Relaxed crystal structures

InGa3O6 (P-1), relaxed in r2SCAN:
{"group": "P-1", "cell": {"a": 6.289, "b": 6.498, "c": 6.677, "alpha": 72, "beta": 61.95, "gamma": 75.79}, "sites": [["In", "2i", 0.0768, 0.3118, 0.195], ["Ga", "2i", 0.1081, 0.1729, 0.7089], ["Ga", "2i", 0.4052, 0.8117, 0.2941], ["Ga", "2i", 0.4222, 0.6883, 0.8169], ["O", "2i", 0.0628, 0.6664, 0.0614], ["O", "2i", 0.1295, 0.9665, 0.2635], ["O", "2i", 0.2392, 0.3233, 0.4042], ["O", "2i", 0.3013, 0.6778, 0.6035], ["O", "2i", 0.3683, 0.0101, 0.7688], ["O", "2i", 0.4555, 0.3527, 0.9321]]}
